Relaxed point defects in CaSn3O7 (P-1)

Each is one defect in a periodic cell, named by the atoms that it adds and removes. Nearby atoms may have rearranged, and its site needn't be the most stable one. Unless it was free, the lattice is the bulk crystal's, which may come from another functional.

One interstitial Sn atom (Ca8O56Sn25, charge +3, atomic moments summing to 0.9 μB), loosely relaxed in r2SCAN:
89
Lattice="3.4891 4.4626 7.697 -2.5717 10.0144 -0.0986 -7.7361 -5.5986 7.5839" pbc="T T T"
O -3.554 9.141 1.062
O -1.193 4.812 1.44
Sn -0.16 3.04 1.541
O -3.714 6.486 1.763
O -1.62 1.686 2.241
Sn -1.52 6.593 2.285
Sn -0.396 0.159 2.885
O -3.554 3.675 2.911
O -1.493 8.629 2.885
O 0.397 3.645 3.491
O -4.266 8.755 3.585
O -3.881 0.789 4.101
O -1.618 5.778 4.125
O -4.433 5.833 4.517
O -2.289 10.808 4.637
Sn -0.813 9.264 4.734
Sn -5.136 -0.737 4.772
Sn -2.933 4.307 4.756
O -3.922 -2.338 5.294
Sn -6.421 2.787 5.273
Sn 0.305 2.828 5.33
O -1.789 2.676 5.358
O 0.402 7.728 5.385
Sn -4.35 7.782 5.385
O -4.39 3.077 5.691
O -2.25 8.11 5.716
O -0.111 12.995 5.745
Sn -5.362 -3.696 5.993
O -6.865 4.618 5.984
Sn -3.232 1.344 6.061
Sn -1.062 6.378 6.078
O -2.22 -0.386 6.169
O -0.043 4.601 6.184
O -0.196 10.288 6.441
O -4.861 0.203 6.539
O -2.717 5.271 6.515
Ca -7.11 0.034 7.29
O -6.591 2.226 7.26
Ca -5.098 5.105 7.273
O -4.41 7.257 7.337
O 2.503 7.245 7.379
Ca -3.091 10.098 7.352
O 0.451 2.187 7.543
Ca 1.683 5.197 7.453
O -9.381 1.62 7.647
Sn -0.133 11.954 7.578
Ca -8.431 3.734 7.749
O -7.11 6.574 7.762
Ca -3.849 -1.291 7.928
O -2.352 1.598 7.945
Ca -1.826 3.79 7.922
O -0.234 6.611 7.945
Ca 0.585 8.665 7.855
O -6.239 -1.456 8.687
O -4.091 3.611 8.665
O -1.937 8.681 8.668
O -6.735 4.205 9.036
Sn -5.719 2.477 9.15
O -4.651 9.212 9.116
O -0.09 4.329 9.195
Sn -3.585 7.508 9.204
O -6.701 -4.285 9.489
O -4.56 0.745 9.516
O -2.392 5.813 9.527
Sn -7.175 6.055 9.713
O -7.162 1.136 9.837
Sn 0.727 2.694 9.795
Sn -2.524 1.03 9.929
O -5.026 6.152 9.907
Sn -0.344 6.168 9.96
O -2.95 11.106 10.019
Sn -6.015 -0.493 10.444
Sn -3.81 4.547 10.431
Sn -1.637 9.564 10.447
O -2.259 3.054 10.622
O -4.513 -2.013 10.675
O -5.093 3.043 11.118
O -2.868 8.062 11.109
O -7.252 5.093 11.52
O -2.602 0.213 11.789
O -5.401 0.136 12.292
O -3.233 5.222 12.296
Sn -6.404 8.72 12.354
O -5.087 7.19 12.791
Sn -5.107 2.089 12.946
Sn -6.118 5.537 13.076
O -3.064 2.459 13.379
O -5.359 3.908 13.742
O -3.522 -0.403 14.226

O in place of one Ca atom (Ca7O57Sn24, charge +2, atomic moments summing to 1.7 μB), loosely relaxed in r2SCAN:
88
Lattice="3.4891 4.4626 7.697 -2.5717 10.0144 -0.0986 -7.7361 -5.5986 7.5839" pbc="T T T"
O -3.293 9.258 0.947
O -1.248 4.767 1.514
Sn -0.185 3.062 1.554
O -3.748 6.367 1.816
Sn -1.592 6.618 2.203
O -1.613 1.746 2.28
Sn -0.433 0.147 2.827
O -3.694 3.643 2.938
O -1.473 8.646 2.924
O -4.322 8.688 3.331
O 0.462 3.663 3.502
O -3.827 0.819 4.108
O -1.748 5.821 4.095
O -4.54 5.823 4.582
O -2.367 10.821 4.57
Sn -0.805 9.322 4.731
Sn -5.092 -0.678 4.771
Sn -2.989 4.31 4.753
Sn -4.391 7.82 5.116
O -3.923 -2.332 5.195
Sn -6.565 2.821 5.346
O -1.848 2.723 5.4
Sn 0.35 2.856 5.357
O 0.327 7.722 5.351
O -4.482 3.126 5.712
O -2.363 8.096 5.666
O -0.123 13.112 5.697
Sn -5.407 -3.611 5.884
O -2.093 -0.312 5.972
O -6.893 4.731 6.035
Sn -1.112 6.404 6.046
Sn -3.306 1.383 6.109
O -0.089 4.675 6.121
O -0.543 10.223 6.526
O -4.835 0.188 6.551
O -2.795 5.328 6.557
Ca -7.193 0.066 7.222
Ca -2.852 10.162 7.167
O -6.623 2.286 7.303
O 0.312 2.294 7.332
Ca -5.086 5.081 7.28
Ca 1.754 5.14 7.315
O -4.486 7.452 7.346
O 2.451 7.278 7.373
O -9.316 1.585 7.829
Ca -8.658 3.759 7.838
O -7.155 6.595 7.781
O -5.422 8.498 7.781
O -2.328 1.533 7.916
Ca -1.704 3.775 7.899
O -0.297 6.648 7.943
Ca 0.494 8.765 7.928
O -6.277 -1.475 8.636
O -4.123 3.61 8.707
O -2.093 8.663 8.695
O -6.808 4.318 9.03
O -4.895 8.956 8.959
Sn -1.425 12.542 9.087
Sn -5.808 2.519 9.166
O 0.068 4.225 9.168
Sn -3.453 7.378 9.366
O -6.688 -4.238 9.514
O -4.556 0.868 9.552
O -2.338 5.719 9.585
O -7.186 1.123 9.832
O -4.993 6.146 9.842
O -2.944 11.136 9.768
Sn -2.548 1.173 9.884
Sn -7.21 6.102 9.875
Sn -0.234 6.063 9.923
Sn -5.944 -0.472 10.366
Sn -1.694 9.636 10.446
Sn -3.875 4.517 10.519
O -4.467 -1.976 10.65
O -2.317 3.096 10.654
O -5.217 3.096 11.119
O -3.011 8.17 11.177
O -2.514 0.147 11.636
O -7.255 5.222 11.703
O -5.359 0.22 12.236
O -3.18 5.279 12.288
Sn -6.414 8.733 12.35
Sn -5.242 2.229 12.979
O -5.204 7.167 12.953
O -3.115 2.516 13.295
O -5.568 4.079 13.717
Sn -6.639 5.796 13.668
O -3.503 -0.288 14.165

O in place of one Ca atom (Ca7O57Sn24, charge -2), loosely relaxed in r2SCAN:
88
Lattice="3.4891 4.4626 7.697 -2.5717 10.0144 -0.0986 -7.7361 -5.5986 7.5839" pbc="T T T"
O -3.303 9.232 0.987
O -1.33 4.748 1.519
Sn -0.217 3.068 1.585
O -3.728 6.328 1.809
Sn -1.622 6.608 2.208
O -1.645 1.718 2.28
Sn -0.464 0.122 2.884
O -3.68 3.6 2.928
O -1.468 8.637 2.902
O -4.273 8.586 3.391
O 0.447 3.675 3.518
O -3.872 0.778 4.082
O -1.72 5.776 4.077
O -2.275 10.851 4.537
O -4.51 5.779 4.574
Sn -5.128 -0.728 4.728
Sn -2.981 4.238 4.743
Sn -0.763 9.336 4.698
O -3.946 -2.352 5.171
Sn -6.533 2.792 5.276
O 0.37 7.721 5.337
Sn -4.422 7.851 5.327
O -1.805 2.661 5.357
Sn 0.356 2.839 5.373
O -2.246 8.113 5.625
O -4.452 3.034 5.682
O -0.114 13.13 5.721
O -1.96 -0.231 5.874
O -6.911 4.652 5.933
Sn -1.111 6.385 6.013
Sn -5.367 -3.599 6.054
O -0.015 4.682 6.107
Sn -3.26 1.25 6.156
O -4.918 0.194 6.481
O -2.678 5.168 6.501
O -0.521 10.242 6.502
Ca -7.193 0.081 7.227
Ca -5.148 5.12 7.226
O -4.208 7.148 7.201
Ca -2.911 10.142 7.228
O -6.614 2.278 7.28
O 0.334 2.282 7.364
Ca 1.764 5.133 7.361
O 2.436 7.279 7.384
O -9.322 1.593 7.818
Ca -8.631 3.758 7.838
O -7.1 6.523 7.765
O -2.358 1.668 7.936
Ca -1.702 3.78 7.943
O -0.283 6.605 7.923
Ca 0.426 8.754 7.922
O -3.326 -0.918 8.308
O -6.361 -1.431 8.659
O -4.177 3.666 8.679
O -1.975 8.669 8.677
O -4.611 9.237 8.944
O -6.872 4.235 9.113
Sn -3.585 7.466 9.087
Sn -5.822 2.539 9.183
O 0.085 4.214 9.197
Sn -1.426 12.508 9.156
O -6.733 -4.237 9.507
O -2.388 5.774 9.518
O -4.601 0.963 9.661
Sn -7.187 6.156 9.734
O -7.213 1.11 9.825
O -5.031 6.182 9.833
O -2.901 11.161 9.814
Sn -2.542 1.052 9.859
Sn -0.305 6.056 9.923
Sn -5.92 -0.474 10.359
Sn -3.888 4.577 10.461
Sn -1.725 9.59 10.471
O -2.359 3.069 10.614
O -4.492 -1.961 10.706
O -5.214 3.156 11.148
O -3.013 8.077 11.071
O -7.24 5.266 11.648
O -2.533 0.219 11.733
O -5.363 0.224 12.258
O -3.213 5.259 12.257
Sn -6.376 8.767 12.363
Sn -5.218 2.231 12.979
O -5.207 7.158 12.954
O -3.135 2.511 13.333
Sn -6.638 5.805 13.621
O -5.568 4.086 13.73
O -3.52 -0.301 14.214

O in place of one Ca atom (Ca7O57Sn24, charge -4), loosely relaxed in r2SCAN:
88
Lattice="3.4891 4.4626 7.697 -2.5717 10.0144 -0.0986 -7.7361 -5.5986 7.5839" pbc="T T T"
O -3.286 9.239 0.964
O -1.327 4.761 1.525
Sn -0.235 3.061 1.604
O -3.701 6.334 1.808
Sn -1.61 6.624 2.221
O -1.648 1.708 2.284
Sn -0.448 0.118 2.882
O -3.659 3.616 2.922
O -1.46 8.644 2.914
O -4.267 8.595 3.372
O 0.448 3.675 3.527
O -3.873 0.77 4.082
O -1.697 5.795 4.096
O -2.248 10.87 4.527
Sn -5.119 -0.777 4.648
O -4.501 5.779 4.577
Sn -2.975 4.279 4.736
Sn -0.773 9.345 4.728
O -3.935 -2.382 5.074
O -1.78 2.698 5.309
Sn -6.532 2.813 5.286
O 0.376 7.734 5.345
Sn -4.427 7.87 5.317
Sn 0.372 2.844 5.385
O -2.254 8.12 5.643
O -4.436 3.039 5.671
O -0.103 13.156 5.728
O -1.912 -0.187 5.817
O -6.911 4.663 5.982
Sn -1.106 6.394 6.038
Sn -5.345 -3.552 6.116
Sn -3.19 1.311 6.063
O -0.009 4.686 6.119
O -4.89 0.203 6.468
O -2.677 5.17 6.528
O -0.522 10.264 6.533
Ca -5.117 5.141 7.227
O -4.26 7.199 7.209
O -4.18 -0.806 7.336
Ca -7.234 0.066 7.252
O -6.573 2.239 7.277
Ca -2.965 10.129 7.304
O 0.306 2.274 7.366
Ca 1.769 5.156 7.363
O 2.439 7.3 7.389
O -9.28 1.601 7.818
Ca -8.612 3.773 7.845
O -7.04 6.522 7.815
O -2.394 1.636 7.898
O -0.244 6.611 7.916
Ca 0.421 8.768 7.936
Ca -1.724 3.756 7.982
O -6.399 -1.446 8.669
O -4.172 3.679 8.663
O -1.935 8.64 8.671
O -4.574 9.24 9.013
O -6.863 4.203 9.139
Sn -3.631 7.523 9.111
Sn -1.409 12.514 9.138
Sn -5.786 2.518 9.178
O 0.086 4.222 9.194
O -6.719 -4.244 9.509
O -2.396 5.791 9.514
O -4.572 0.902 9.63
Sn -2.513 0.973 9.846
O -7.197 1.106 9.828
Sn -7.18 6.127 9.774
O -2.871 11.185 9.8
Sn -0.319 6.076 9.91
O -5.034 6.183 9.865
Sn -5.929 -0.487 10.364
O -2.353 3.056 10.546
Sn -3.875 4.59 10.457
Sn -1.721 9.596 10.459
O -4.467 -1.943 10.691
O -5.177 3.138 11.134
O -2.981 8.074 11.093
O -7.225 5.265 11.679
O -2.519 0.258 11.787
O -5.358 0.229 12.264
O -3.171 5.247 12.279
Sn -3.784 -1.212 12.472
Sn -5.215 2.239 12.978
O -5.197 7.176 12.956
O -3.118 2.547 13.347
Sn -6.636 5.826 13.64
O -5.572 4.098 13.722
O -3.508 -0.275 14.247

O in place of one Ca atom (Ca7O57Sn24, charge +1, atomic moments summing to 0.9 μB), loosely relaxed in r2SCAN:
88
Lattice="3.4891 4.4626 7.697 -2.5717 10.0144 -0.0986 -7.7361 -5.5986 7.5839" pbc="T T T"
O -3.289 9.253 0.934
O -1.3 4.758 1.528
Sn -0.196 3.079 1.563
O -3.742 6.362 1.8
Sn -1.607 6.61 2.213
O -1.617 1.741 2.274
Sn -0.428 0.146 2.821
O -3.701 3.641 2.949
O -1.475 8.641 2.912
O -4.307 8.669 3.296
O 0.443 3.672 3.511
O -3.854 0.812 4.084
O -1.748 5.81 4.103
O -2.31 10.846 4.528
O -4.532 5.858 4.585
Sn -0.79 9.331 4.712
Sn -5.103 -0.682 4.77
Sn -3.009 4.308 4.771
Sn -4.41 7.894 5.135
O -3.934 -2.326 5.195
Sn -6.539 2.809 5.335
O -1.838 2.733 5.402
Sn 0.351 2.855 5.357
O 0.337 7.729 5.351
O -4.467 3.096 5.717
O -2.343 8.101 5.66
O -0.116 13.128 5.701
O -2.026 -0.271 5.919
Sn -5.376 -3.599 5.961
O -6.892 4.701 6.012
Sn -1.116 6.41 6.04
Sn -3.251 1.316 6.09
O -0.081 4.683 6.122
O -4.846 0.198 6.542
O -0.538 10.239 6.506
O -2.793 5.331 6.564
Ca -7.187 0.068 7.223
Ca -2.875 10.144 7.154
O -6.624 2.277 7.301
O 0.311 2.286 7.327
Ca -5.11 5.099 7.292
Ca 1.761 5.142 7.31
O 2.443 7.284 7.378
O -4.491 7.461 7.359
O -9.319 1.582 7.825
Ca -8.648 3.748 7.83
O -7.044 6.582 7.782
O -2.335 1.548 7.926
Ca -1.718 3.767 7.894
O -0.299 6.654 7.94
O -5.518 8.41 7.863
Ca 0.474 8.772 7.908
O -6.318 -1.44 8.651
O -4.135 3.615 8.702
O -2.087 8.674 8.703
O -4.93 8.923 9.035
O 0.07 4.225 9.149
O -6.824 4.28 9.058
Sn -1.429 12.534 9.082
Sn -5.805 2.512 9.171
Sn -3.47 7.387 9.349
O -6.687 -4.229 9.481
O -4.565 0.864 9.565
O -2.345 5.726 9.574
O -7.2 1.127 9.842
Sn -7.198 6.116 9.83
O -4.999 6.138 9.845
O -2.941 11.139 9.777
Sn -2.544 1.144 9.877
Sn -0.245 6.062 9.916
Sn -5.955 -0.475 10.372
Sn -3.878 4.52 10.504
Sn -1.69 9.647 10.458
O -4.491 -1.975 10.674
O -2.33 3.087 10.655
O -5.205 3.091 11.128
O -3 8.161 11.167
O -2.507 0.167 11.658
O -7.235 5.231 11.678
O -5.353 0.219 12.247
O -3.196 5.273 12.284
Sn -6.383 8.748 12.352
Sn -5.229 2.227 12.985
O -5.196 7.166 12.956
O -3.116 2.513 13.315
Sn -6.637 5.804 13.642
O -5.569 4.083 13.718
O -3.49 -0.281 14.18

O in place of one Ca atom (Ca7O57Sn24, charge -1, atomic moments summing to 0.8 μB), loosely relaxed in r2SCAN:
88
Lattice="3.4891 4.4626 7.697 -2.5717 10.0144 -0.0986 -7.7361 -5.5986 7.5839" pbc="T T T"
O -3.306 9.226 0.985
O -1.327 4.752 1.521
Sn -0.211 3.073 1.576
O -3.745 6.335 1.805
Sn -1.619 6.616 2.198
O -1.642 1.725 2.277
Sn -0.461 0.129 2.871
O -3.694 3.608 2.912
O -1.471 8.642 2.898
O -4.286 8.609 3.397
O 0.434 3.671 3.519
O -3.85 0.78 4.082
O -1.718 5.793 4.07
O -4.511 5.785 4.561
O -2.308 10.836 4.559
Sn -2.977 4.26 4.724
Sn -0.756 9.328 4.692
Sn -5.102 -0.716 4.766
O -3.941 -2.351 5.197
Sn -6.542 2.804 5.266
O 0.375 7.721 5.335
Sn -4.412 7.83 5.307
O -1.805 2.675 5.355
Sn 0.367 2.847 5.369
O -2.249 8.116 5.621
O -4.456 3.059 5.661
O -0.109 13.132 5.703
O -6.904 4.665 5.926
O -2.049 -0.291 5.995
Sn -1.103 6.389 6.014
Sn -5.369 -3.596 6.067
Sn -3.254 1.305 6.11
O -0.011 4.687 6.103
O -4.874 0.205 6.519
O -2.68 5.178 6.492
O -0.516 10.244 6.492
Ca -2.861 10.161 7.143
Ca -7.181 0.086 7.221
Ca -5.145 5.109 7.236
O -4.221 7.165 7.213
O -6.603 2.288 7.272
Ca 1.782 5.128 7.346
O 0.332 2.295 7.359
O 2.439 7.282 7.383
O -9.318 1.596 7.814
Ca -8.624 3.761 7.841
O -7.101 6.543 7.784
O -2.358 1.607 7.943
Ca -1.701 3.764 7.92
O -0.295 6.623 7.925
Ca 0.435 8.761 7.918
O -3.312 -1.071 8.316
O -6.354 -1.415 8.666
O -4.147 3.65 8.686
O -2.049 8.702 8.661
O -6.85 4.226 9.112
Sn -3.551 7.41 9.083
O -4.836 9.146 9.067
Sn -5.798 2.525 9.17
O 0.076 4.209 9.19
Sn -1.432 12.511 9.155
O -6.735 -4.238 9.513
O -2.368 5.755 9.527
O -4.575 0.911 9.623
Sn -7.192 6.13 9.747
O -7.205 1.127 9.827
O -5.022 6.175 9.835
O -2.933 11.148 9.804
Sn -2.538 1.151 9.91
Sn -0.289 6.053 9.916
Sn -5.959 -0.467 10.383
Sn -3.882 4.575 10.472
Sn -1.735 9.594 10.462
O -2.332 3.108 10.64
O -4.491 -1.951 10.676
O -3.039 8.089 11.047
O -5.181 3.125 11.137
O -7.245 5.263 11.649
O -2.525 0.233 11.731
O -5.355 0.227 12.255
O -3.192 5.268 12.266
Sn -6.367 8.768 12.35
O -5.204 7.159 12.937
Sn -5.213 2.236 12.984
O -3.124 2.521 13.341
Sn -6.633 5.81 13.62
O -5.562 4.094 13.719
O -3.515 -0.305 14.206

O in place of one Ca atom (Ca7O57Sn24, charge +3, atomic moments summing to 0.9 μB), loosely relaxed in r2SCAN:
88
Lattice="3.4891 4.4626 7.697 -2.5717 10.0144 -0.0986 -7.7361 -5.5986 7.5839" pbc="T T T"
O -3.31 9.207 1.023
O -1.082 4.781 1.431
Sn -0.228 2.965 1.577
O -3.708 6.328 1.828
Sn -1.586 6.627 2.187
O -1.647 1.698 2.319
Sn -0.474 0.093 2.912
O -3.641 3.629 2.863
O -1.446 8.64 2.931
O 0.514 3.667 3.441
O -4.32 8.626 3.496
O -1.66 5.828 4.048
O -3.826 0.801 4.18
O -4.515 5.727 4.536
Sn -5.068 -0.763 4.646
Sn -2.907 4.331 4.646
O -2.415 10.798 4.649
Sn -0.815 9.315 4.763
O -3.95 -2.393 5.15
O -1.772 2.721 5.242
Sn -6.602 2.876 5.284
Sn -4.378 7.651 5.285
Sn 0.393 2.848 5.37
O 0.347 7.727 5.352
O -4.468 3.152 5.603
O -2.338 8.096 5.686
O -0.099 13.129 5.701
Sn -5.447 -3.578 5.94
Sn -3.258 1.577 6.04
Sn -1.074 6.395 6.044
O -0.01 4.679 6.081
O -6.938 4.763 6.107
O -2.401 -0.438 6.222
O -2.686 5.214 6.463
O -0.534 10.23 6.551
O -4.594 0.011 6.671
O -3.481 -0.791 7.165
Ca -7.273 0.062 7.243
O -6.428 2.195 7.216
Ca -4.986 4.978 7.163
Ca -2.902 10.17 7.21
O -4.483 7.158 7.265
O 0.325 2.313 7.369
Ca 1.771 5.109 7.353
O 2.454 7.271 7.376
O -9.255 1.596 7.813
O -2.38 1.671 7.85
Ca -8.701 3.795 7.887
O -0.281 6.606 7.942
Ca 0.496 8.751 7.949
Ca -1.677 3.825 7.973
O -5.108 -2.744 8.099
O -6.139 -1.739 8.483
O -2.049 8.628 8.649
O -4.119 3.655 8.721
O -6.801 4.369 8.943
O -4.556 9.271 8.936
Sn -5.781 2.557 9.15
Sn -3.618 7.423 9.11
Sn -1.433 12.505 9.168
O 0.069 4.208 9.288
O -4.56 0.849 9.514
O -6.721 -4.286 9.571
O -2.396 5.777 9.574
O -7.139 1.084 9.738
Sn -2.538 1.101 9.841
O -2.911 11.144 9.782
Sn -7.192 6.113 9.883
Sn -0.299 6.074 9.933
O -5.05 6.199 9.931
Sn -5.913 -0.443 10.412
Sn -1.732 9.569 10.416
Sn -3.879 4.583 10.522
O -2.335 3.075 10.576
O -4.46 -1.924 10.657
O -5.217 3.125 11.109
O -3.043 8.118 11.093
O -2.545 0.218 11.702
O -7.298 5.238 11.706
O -5.346 0.246 12.257
O -3.093 5.237 12.347
Sn -6.376 8.763 12.364
Sn -5.244 2.242 12.97
O -5.203 7.164 12.958
O -3.112 2.581 13.309
O -5.577 4.092 13.707
Sn -6.655 5.8 13.658
O -3.53 -0.28 14.212

O in place of one Sn atom (Ca8O57Sn23, charge -2), loosely relaxed in r2SCAN:
88
Lattice="3.4891 4.4626 7.697 -2.5717 10.0144 -0.0986 -7.7361 -5.5986 7.5839" pbc="T T T"
O -3.271 9.211 0.971
O -1.279 4.745 1.549
Sn -0.168 3.079 1.553
O -3.668 6.383 1.841
Sn -1.595 6.616 2.219
O -1.594 1.742 2.273
Sn -0.447 0.127 2.853
O -1.483 8.634 2.935
O -3.602 3.664 2.955
O -4.303 8.659 3.403
O 0.49 3.609 3.505
O -3.89 0.819 4.051
O -1.691 5.812 4.114
Sn -5.346 -0.608 4.573
O -4.493 5.814 4.597
O -2.323 10.813 4.555
Sn -0.802 9.302 4.745
Sn -2.925 4.296 4.774
O -1.786 2.652 5.248
O -3.979 -2.265 5.305
Sn -6.491 2.789 5.288
Sn -4.413 7.848 5.276
Sn 0.339 2.819 5.401
O 0.343 7.714 5.371
O -4.406 3.117 5.716
O -2.291 8.093 5.679
O -0.115 13.074 5.683
Sn -5.393 -3.62 5.976
Sn -3.26 1.347 6.012
O -6.911 4.642 5.976
O -2.112 -0.308 6.101
O 0.014 4.679 6.056
Sn -1.072 6.374 6.081
O -4.822 0.14 6.458
O -0.532 10.258 6.514
O -2.668 5.185 6.575
Ca -7.174 0.16 7.163
Ca -5.145 5.157 7.202
Ca 1.777 5.124 7.345
O -4.394 7.279 7.256
Ca -2.921 10.134 7.275
O -6.463 2.32 7.374
O 0.301 2.263 7.373
O 2.513 7.258 7.388
O -9.263 1.566 7.81
Ca -8.587 3.714 7.776
O -7.145 6.59 7.789
Ca -3.855 -1.272 7.903
O -2.546 1.709 7.923
O -0.109 6.648 7.876
Ca 0.495 8.799 7.902
Ca -1.893 3.864 8.309
O -6.294 -1.368 8.654
O -1.868 8.697 8.651
O -4.227 3.964 8.93
O -4.593 9.2 9.044
O -6.897 4.203 9.117
Sn -3.445 7.48 9.13
Sn -1.428 12.537 9.141
O 0.148 4.27 9.153
Sn -5.776 2.529 9.311
O -2.197 5.934 9.426
O -6.726 -4.251 9.487
O -4.546 0.718 9.474
O -5.023 6.111 9.62
Sn -7.26 6.038 9.79
O -2.813 11.133 9.784
Sn -2.454 1.027 9.9
O -7.22 1.105 9.872
Sn -0.243 6.131 9.892
O -4.458 4.836 10.088
Sn -5.999 -0.457 10.447
O -2.162 2.93 10.521
Sn -1.639 9.597 10.461
O -4.43 -2.003 10.592
O -2.942 8.12 11.097
O -5.177 2.761 11.163
O -7.254 5.207 11.668
O -2.537 0.174 11.759
O -5.366 0.117 12.299
Sn -6.387 8.716 12.344
O -3.24 5.342 12.499
Sn -5.21 2.206 13.003
O -5.21 7.163 12.977
O -3.131 2.52 13.337
Sn -6.613 5.773 13.61
O -5.598 4.045 13.768
O -3.509 -0.331 14.203

O in place of one Sn atom (Ca8O57Sn23, charge -4), loosely relaxed in r2SCAN:
88
Lattice="3.4891 4.4626 7.697 -2.5717 10.0144 -0.0986 -7.7361 -5.5986 7.5839" pbc="T T T"
O -3.276 9.241 0.979
O -1.244 4.766 1.522
Sn -0.136 3.084 1.561
O -3.668 6.367 1.829
Sn -1.597 6.619 2.222
O -1.585 1.736 2.256
Sn -0.425 0.138 2.861
O -3.551 3.675 2.906
O -1.465 8.644 2.931
O -4.266 8.641 3.392
O 0.439 3.65 3.521
O -3.807 0.731 4.054
O -1.692 5.805 4.11
Sn -5.321 -0.597 4.596
O -4.478 5.81 4.568
O -2.325 10.82 4.568
Sn -2.957 4.293 4.778
Sn -0.793 9.302 4.752
O -3.98 -2.26 5.295
O -1.774 2.671 5.258
Sn -6.51 2.789 5.332
Sn -4.413 7.829 5.274
Sn 0.338 2.829 5.415
O 0.342 7.711 5.397
O -4.412 2.992 5.485
O -2.278 8.083 5.655
O -0.123 13.104 5.7
Sn -5.379 -3.622 5.989
Sn -3.223 1.349 6.05
O -6.875 4.661 6.034
O 0.059 4.707 6.034
O -2.093 -0.32 6.058
Sn -1.079 6.367 6.093
O -4.796 0.154 6.506
O -0.526 10.227 6.53
O -2.658 5.176 6.571
Ca -7.193 0.135 7.168
O -4.376 7.32 7.244
Ca -2.956 10.102 7.313
O 0.393 2.221 7.358
O -6.672 2.279 7.351
Ca 1.777 5.156 7.362
O 2.522 7.287 7.392
Ca -5.196 5.242 7.457
O -9.336 1.588 7.828
Ca -8.573 3.724 7.798
O -7.222 6.642 7.788
O -2.282 1.567 7.904
O -0.125 6.637 7.895
Ca 0.49 8.784 7.931
Ca -3.826 -1.282 7.957
O -4.289 3.197 7.978
Ca -2.036 3.872 8.397
O -6.288 -1.326 8.676
O -1.929 8.637 8.682
O -6.868 4.244 9.098
O -4.103 4.221 9.09
O 0.111 4.252 9.128
O -4.581 9.224 9.081
Sn -1.427 12.541 9.138
Sn -5.732 2.584 9.274
Sn -3.557 7.432 9.259
O -6.689 -4.225 9.532
O -4.526 0.762 9.541
O -2.209 5.945 9.554
O -5.194 6.438 9.719
Sn -7.149 6.091 9.831
O -2.785 11.141 9.822
Sn -2.421 1.022 9.913
O -7.22 1.146 9.874
Sn -0.252 6.11 9.917
Sn -1.642 9.569 10.45
Sn -6.023 -0.406 10.474
O -2.168 2.901 10.568
O -4.545 -1.906 10.665
O -5.314 2.918 11.17
O -2.954 8.155 11.16
O -7.288 5.237 11.698
O -2.526 0.178 11.787
O -5.359 0.193 12.322
Sn -6.395 8.741 12.362
O -3.22 5.329 12.504
Sn -5.206 2.246 12.979
O -5.233 7.179 12.988
O -3.132 2.529 13.338
Sn -6.635 5.791 13.627
O -5.614 4.063 13.785
O -3.512 -0.324 14.224

O in place of one Sn atom (Ca8O57Sn23, charge -1, atomic moments summing to 0.9 μB), loosely relaxed in r2SCAN:
88
Lattice="3.4891 4.4626 7.697 -2.5717 10.0144 -0.0986 -7.7361 -5.5986 7.5839" pbc="T T T"
O -3.262 9.2 0.978
Sn -0.174 3.077 1.546
O -1.271 4.752 1.537
O -3.67 6.37 1.84
Sn -1.597 6.618 2.217
O -1.586 1.742 2.289
Sn -0.439 0.121 2.858
O -1.468 8.638 2.938
O -3.61 3.653 2.95
O -4.298 8.654 3.407
O 0.487 3.606 3.503
O -3.898 0.81 4.063
O -1.702 5.804 4.105
Sn -5.35 -0.623 4.584
O -4.504 5.81 4.602
O -2.326 10.813 4.562
Sn -2.935 4.289 4.772
Sn -0.802 9.306 4.755
O -3.99 -2.268 5.316
O -1.792 2.655 5.269
Sn -6.501 2.783 5.281
Sn -4.419 7.847 5.278
Sn 0.338 2.821 5.397
O 0.341 7.711 5.38
O -4.417 3.112 5.711
O -2.297 8.093 5.679
O -0.12 13.087 5.68
Sn -5.397 -3.626 5.985
Sn -3.27 1.342 6.02
O -6.919 4.635 5.973
O -2.125 -0.315 6.11
O 0.009 4.685 6.064
Sn -1.087 6.374 6.057
O -4.839 0.142 6.462
O -0.536 10.268 6.52
O -2.674 5.185 6.57
Ca -7.187 0.156 7.16
Ca -5.148 5.147 7.185
Ca 1.787 5.097 7.343
O -4.401 7.272 7.264
Ca -2.92 10.152 7.259
O -6.457 2.316 7.377
O 0.286 2.288 7.382
O 2.459 7.248 7.394
O -9.256 1.569 7.811
Ca -8.581 3.721 7.782
O -7.132 6.582 7.803
Ca -3.865 -1.273 7.897
O -2.557 1.702 7.928
O -0.189 6.641 7.909
Ca 0.478 8.8 7.915
Ca -1.806 3.823 8.219
O -6.296 -1.371 8.65
O -1.883 8.705 8.649
O -4.182 3.955 8.913
O -4.617 9.213 9.047
O -6.853 4.217 9.107
Sn -3.467 7.522 9.109
O 0.17 4.272 9.164
Sn -1.416 12.528 9.151
Sn -5.791 2.512 9.303
O -2.201 5.927 9.392
O -6.729 -4.254 9.482
O -4.556 0.751 9.511
O -4.961 6.066 9.66
Sn -7.276 6.035 9.797
O -2.817 11.138 9.79
Sn -2.449 1.042 9.907
O -7.218 1.109 9.896
Sn -0.21 6.112 9.928
O -4.259 4.835 10.042
Sn -6.004 -0.47 10.445
O -2.169 2.953 10.511
Sn -1.648 9.599 10.466
O -4.421 -2.008 10.588
O -2.946 8.102 11.08
O -5.201 2.864 11.159
O -7.258 5.21 11.67
O -2.53 0.178 11.761
O -5.357 0.146 12.281
Sn -6.382 8.721 12.342
O -3.24 5.339 12.475
Sn -5.222 2.208 13.002
O -5.213 7.163 12.977
O -3.151 2.509 13.339
Sn -6.616 5.78 13.615
O -5.607 4.045 13.762
O -3.518 -0.327 14.207
